Relaxed structures: ZnGeSb2

In ZnGeSb2, one Sb atom in 16 was replaced by Sn or Te. All runs used one cell of 32 atoms, in which the atoms and the lattice relaxed.

ZnGeSb2 (I-42d), relaxed in r2SCAN+D3(BJ)-ATM:
{"group": "I-42d", "cell": {"a": 6.102, "c": 12.069}, "sites": [["Ge", "4b", 0, 0, 0.5], ["Sb", "8d", 0.2459, 0.75, 0.125], ["Zn", "4a", 0, 0, 0]]}

Sn substituting for Sb in ZnGeSb2 (I-42d), 1 in 16, relaxed in r2SCAN:
32
Lattice="6.0976 -6.1101 -0.0079 -6.0976 -6.1101 0.0079 -6.082 0 -12.207" pbc="T T T"
Ge -9.122 -3.059 -12.191
Zn -6.079 -0.03 -12.184
Sb -4.58 -7.619 -10.692
Sb -7.571 -4.608 -10.68
Sb -1.465 -4.59 -10.671
Sb -4.558 -1.548 -10.676
Zn -6.082 -9.133 -9.167
Zn -6.089 -3.06 -9.157
Ge -9.171 -6.07 -9.141
Ge -3.023 -6.116 -9.141
Sn -4.563 -10.59 -7.628
Sb -7.632 -7.665 -7.642
Sb -1.495 -7.665 -7.615
Sb -4.563 -4.562 -7.628
Zn -3.045 -9.133 -6.09
Ge -6.104 -6.116 -6.116
Ge 0.044 -6.07 -6.116
Zn -3.038 -3.06 -6.1
Sb -1.564 -10.7 -4.594
Sb 1.529 -7.658 -4.589
Sb -4.547 -7.619 -4.564
Sb -1.556 -4.608 -4.576
Zn 3.049 -6.14 -3.08
Ge -0.005 -3.059 -3.066
Ge -0.002 -9.188 -3.048
Zn -3.056 -6.097 -3.018
Sb 1.538 -4.614 -1.563
Sb -1.522 -7.627 -1.525
Sb -4.583 -4.614 -1.487
Sb -1.522 -1.509 -1.525
Zn 0.011 -6.097 -0.032
Ge 3.055 -3.078 -0.01

Sn substituting for Sb in ZnGeSb2 (I-42d), 1 in 16, relaxed in PBEsol:
32
Lattice="6.0677 -6.0803 -0.007 -6.0677 -6.0803 0.007 -6.0539 0 -12.1484" pbc="T T T"
Ge -9.077 -3.043 -12.13
Zn -6.05 -0.034 -12.122
Sb -4.57 -7.579 -10.642
Sb -7.523 -4.587 -10.628
Sb -1.448 -4.569 -10.62
Sb -4.544 -1.543 -10.622
Zn -6.057 -9.085 -9.127
Ge -3.01 -6.085 -9.096
Ge -9.13 -6.036 -9.093
Zn -6.061 -3.044 -9.113
Sn -4.542 -10.521 -7.592
Sb -7.598 -7.636 -7.607
Sb -1.487 -7.636 -7.577
Sb -4.542 -4.528 -7.592
Zn -3.027 -9.085 -6.057
Ge -6.075 -6.085 -6.088
Ge 0.045 -6.036 -6.09
Zn -3.023 -3.044 -6.071
Sb -1.568 -10.649 -4.571
Sb 1.527 -7.624 -4.568
Sb -1.561 -4.587 -4.556
Sb -4.515 -7.579 -4.542
Zn 3.033 -6.115 -3.069
Ge -0.008 -3.043 -3.054
Ge -0.001 -9.149 -3.031
Zn -3.042 -6.067 -3
Sb 1.529 -4.603 -1.562
Sb -1.515 -7.583 -1.518
Sb -4.56 -4.603 -1.473
Sb -1.515 -1.489 -1.518
Zn 0.012 -6.067 -0.036
Ge 3.038 -3.069 -0.011

Sn substituting for Sb in ZnGeSb2 (I-42d), 1 in 16, relaxed in r2SCAN+D3(BJ)-ATM:
32
Lattice="6.0701 -6.0822 -0.0078 -6.0701 -6.0822 0.0078 -6.0548 0 -12.1505" pbc="T T T"
Ge -9.08 -3.043 -12.134
Zn -6.051 -0.03 -12.125
Sb -4.563 -7.584 -10.644
Sb -7.535 -4.586 -10.631
Sb -1.457 -4.569 -10.621
Sb -4.538 -1.543 -10.626
Zn -6.054 -9.092 -9.124
Ge -3.011 -6.087 -9.099
Ge -9.129 -6.042 -9.098
Zn -6.062 -3.045 -9.114
Sn -4.543 -10.542 -7.593
Sb -7.597 -7.631 -7.606
Sb -1.489 -7.631 -7.58
Sb -4.543 -4.539 -7.593
Zn -3.032 -9.092 -6.062
Ge -6.075 -6.087 -6.087
Ge 0.043 -6.042 -6.088
Zn -3.024 -3.045 -6.073
Sb -1.559 -10.651 -4.573
Sb 1.523 -7.625 -4.568
Sb -1.551 -4.586 -4.555
Sb -4.523 -7.584 -4.543
Zn 3.035 -6.112 -3.069
Ge -0.006 -3.043 -3.052
Ge -0.001 -9.149 -3.033
Zn -3.041 -6.069 -3.003
Sb 1.529 -4.596 -1.559
Sb -1.516 -7.593 -1.518
Sb -4.56 -4.596 -1.477
Sb -1.516 -1.496 -1.518
Zn 0.01 -6.069 -0.033
Ge 3.04 -3.067 -0.011

Sn substituting for Sb in ZnGeSb2 (I-42d), 1 in 16, relaxed in HSE06:
32
Lattice="6.1147 -6.1276 -0.0151 -6.1147 -6.1276 0.0151 -6.0847 0 -12.2217" pbc="T T T"
Ge -9.132 -3.065 -12.205
Zn -6.082 -0.028 -12.195
Sb -4.561 -7.644 -10.709
Sb -7.596 -4.622 -10.694
Sb -1.475 -4.604 -10.686
Sb -4.54 -1.558 -10.692
Zn -6.089 -9.15 -9.175
Ge -9.183 -6.089 -9.152
Ge -3.023 -6.131 -9.156
Zn -6.096 -3.066 -9.165
Sn -4.567 -10.648 -7.637
Sb -7.642 -7.669 -7.644
Sb -1.492 -7.669 -7.629
Sb -4.567 -4.596 -7.637
Zn -3.046 -9.15 -6.098
Ge -6.112 -6.131 -6.117
Ge 0.048 -6.089 -6.121
Zn -3.039 -3.066 -6.108
Sb -1.545 -10.732 -4.602
Sb 1.52 -7.685 -4.596
Sb -4.574 -7.644 -4.565
Sb -1.538 -4.622 -4.58
Ge 0.001 -9.214 -3.051
Zn 3.062 -6.155 -3.094
Ge -0.002 -3.065 -3.069
Zn -3.061 -6.112 -3.018
Sb 1.545 -4.612 -1.569
Sb -1.525 -7.669 -1.526
Sb -4.595 -4.612 -1.482
Sb -1.525 -1.529 -1.526
Zn 0.012 -6.112 -0.033
Ge 3.064 -3.086 -0.016

Te substituting for Sb in ZnGeSb2 (I-42d), 1 in 16, relaxed in r2SCAN:
32
Lattice="6.1501 -6.151 -0.0097 -6.1501 -6.151 0.0097 -6.1308 0 -12.1697" pbc="T T T"
Ge -9.189 -9.233 -12.163
Sb -4.601 -7.689 -10.664
Sb -7.599 -4.582 -10.682
Sb -1.478 -4.623 -10.65
Sb -4.605 -1.54 -10.662
Zn -6.156 -9.17 -9.159
Ge -9.12 -6.176 -9.177
Ge -3.068 -6.138 -9.136
Zn -6.11 -3.064 -9.132
Te -4.601 -10.766 -7.605
Sb -7.658 -7.725 -7.562
Sb -1.543 -7.725 -7.648
Sb -4.601 -4.585 -7.605
Zn -3.046 -9.17 -6.05
Ge -6.133 -6.138 -6.073
Zn -3.091 -3.064 -6.078
Ge -0.081 -6.176 -6.033
Sb -1.573 -10.774 -4.569
Sb 1.554 -7.691 -4.558
Sb -4.6 -7.689 -4.545
Sb -1.602 -4.582 -4.528
Zn 3.076 -6.159 -3.05
Ge -0.012 -9.233 -3.047
Zn -3.083 -6.167 -3.026
Ge 0.004 -3.083 -3.024
Sb -1.535 -7.666 -1.52
Sb -4.623 -4.651 -1.518
Sb 1.553 -4.651 -1.522
Sb -1.535 -1.511 -1.52
Zn 0.013 -6.167 -0.014
Ge -3.074 -3.083 -0.016
Zn 0.003 -0.008 0.001

Te substituting for Sb in ZnGeSb2 (I-42d), 1 in 16, relaxed in PBEsol:
32
Lattice="6.1254 -6.1243 -0.0052 -6.1254 -6.1243 0.0052 -6.1149 0 -12.0948" pbc="T T T"
Ge -9.158 -9.189 -12.086
Sb -4.599 -7.658 -10.595
Sb -7.566 -4.557 -10.614
Sb -1.467 -4.603 -10.582
Sb -4.607 -1.526 -10.598
Zn -6.131 -9.141 -9.097
Ge -9.089 -6.151 -9.126
Ge -3.06 -6.112 -9.08
Zn -6.087 -3.048 -9.075
Te -4.588 -10.722 -7.559
Sb -1.541 -7.703 -7.6
Sb -4.588 -4.557 -7.559
Sb -7.634 -7.703 -7.518
Zn -3.044 -9.141 -6.02
Ge -0.086 -6.151 -5.992
Ge -6.115 -6.112 -6.038
Zn -3.088 -3.048 -6.042
Sb -1.582 -10.728 -4.541
Sb -4.576 -7.658 -4.523
Sb 1.558 -7.65 -4.524
Sb -1.609 -4.557 -4.503
Ge -0.017 -9.189 -3.031
Zn -3.07 -6.144 -3.017
Zn 3.061 -6.127 -3.02
Ge 0.002 -3.071 -3.002
Sb -1.53 -7.618 -1.511
Sb -4.603 -4.637 -1.522
Sb 1.543 -4.637 -1.5
Sb -1.53 -1.493 -1.511
Zn -6.121 -6.127 -0.003
Zn 0.009 -6.144 -0.005
Ge -3.063 -3.071 -0.02

Te substituting for Sb in ZnGeSb2 (I-42d), 1 in 16, relaxed in r2SCAN+D3(BJ)-ATM:
32
Lattice="6.1227 -6.1232 -0.011 -6.1227 -6.1232 0.011 -6.1007 0 -12.1072" pbc="T T T"
Ge -9.144 -9.19 -12.099
Zn -6.096 -0.007 -12.106
Sb -4.578 -7.656 -10.61
Sb -7.558 -4.561 -10.627
Sb -1.467 -4.604 -10.595
Sb -4.581 -1.532 -10.606
Zn -6.124 -9.129 -9.111
Ge -9.075 -6.146 -9.127
Ge -3.051 -6.111 -9.089
Zn -6.078 -3.049 -9.085
Te -4.578 -10.714 -7.566
Sb -1.534 -7.696 -7.609
Sb -4.578 -4.564 -7.566
Sb -7.622 -7.696 -7.522
Zn -3.033 -9.129 -6.02
Ge -6.105 -6.111 -6.042
Ge -0.081 -6.146 -6.004
Zn -3.079 -3.049 -6.046
Sb -1.567 -10.727 -4.547
Sb -4.579 -7.656 -4.522
Sb 1.547 -7.655 -4.536
Sb -1.598 -4.561 -4.504
Ge -0.013 -9.19 -3.032
Zn -3.07 -6.139 -3.011
Zn 3.062 -6.131 -3.036
Ge 0.003 -3.07 -3.008
Sb -1.528 -7.628 -1.512
Sb -4.603 -4.632 -1.51
Sb 1.547 -4.632 -1.514
Sb -1.528 -1.501 -1.512
Zn 0.014 -6.139 -0.013
Ge -3.059 -3.07 -0.016

Te substituting for Sb in ZnGeSb2 (I-42d), 1 in 16, relaxed in HSE06:
32
Lattice="6.1618 -6.1556 -0.0158 -6.1618 -6.1556 0.0158 -6.1305 0 -12.2056" pbc="T T T"
Ge -9.196 -9.241 -12.195
Zn -6.131 -0.004 -12.198
Sb -4.583 -7.696 -10.697
Sb -7.607 -4.58 -10.722
Sb -1.493 -4.629 -10.678
Sb -4.581 -1.539 -10.694
Zn -6.149 -9.182 -9.179
Ge -9.115 -6.174 -9.208
Ge -3.068 -6.144 -9.162
Zn -6.109 -3.061 -9.156
Sb -1.542 -7.717 -7.67
Te -4.602 -10.822 -7.627
Sb -7.661 -7.717 -7.583
Sb -4.602 -4.608 -7.627
Zn -3.054 -9.182 -6.074
Ge -6.135 -6.144 -6.091
Zn -3.095 -3.061 -6.097
Ge -0.089 -6.174 -6.045
Sb -1.549 -10.784 -4.591
Sb -4.621 -7.696 -4.556
Sb 1.54 -7.695 -4.575
Sb -1.597 -4.58 -4.531
Ge -0.008 -9.241 -3.058
Zn 3.089 -6.16 -3.071
Zn -3.092 -6.17 -3.023
Ge 0.005 -3.081 -3.034
Sb -1.537 -7.693 -1.524
Sb -4.635 -4.636 -1.511
Sb 1.562 -4.636 -1.536
Sb -1.537 -1.524 -1.524
Zn 0.019 -6.17 -0.025
Ge -3.078 -3.081 -0.014
